Relaxed crystal structures

RbTlSiS3 (C2/m), relaxed in HSE06:
{"group": "C2/m", "cell": {"a": 13.43, "b": 6.848, "c": 9.674, "beta": 126.05}, "sites": [["Rb", "4i", 0.196, 0, 0.8158], ["Tl", "4i", 0.3932, 0, 0.5973], ["Si", "4i", 0.1123, 0, 0.176], ["S", "4g", 0, 0.2351, 0], ["S", "4i", 0.1152, 0, 0.3941], ["S", "4i", 0.2875, 0, 0.2297]]}

RbKSiS3 (C2/m), relaxed in HSE06:
{"group": "C2/m", "cell": {"a": 13.332, "b": 6.825, "c": 9.655, "beta": 126.9}, "sites": [["Rb", "4i", 0.193, 0, 0.8121], ["K", "4i", 0.4164, 0, 0.6302], ["Si", "4i", 0.1184, 0, 0.18], ["S", "4g", 0, 0.2363, 0], ["S", "4i", 0.1176, 0, 0.3939], ["S", "4i", 0.2931, 0, 0.2288]]}
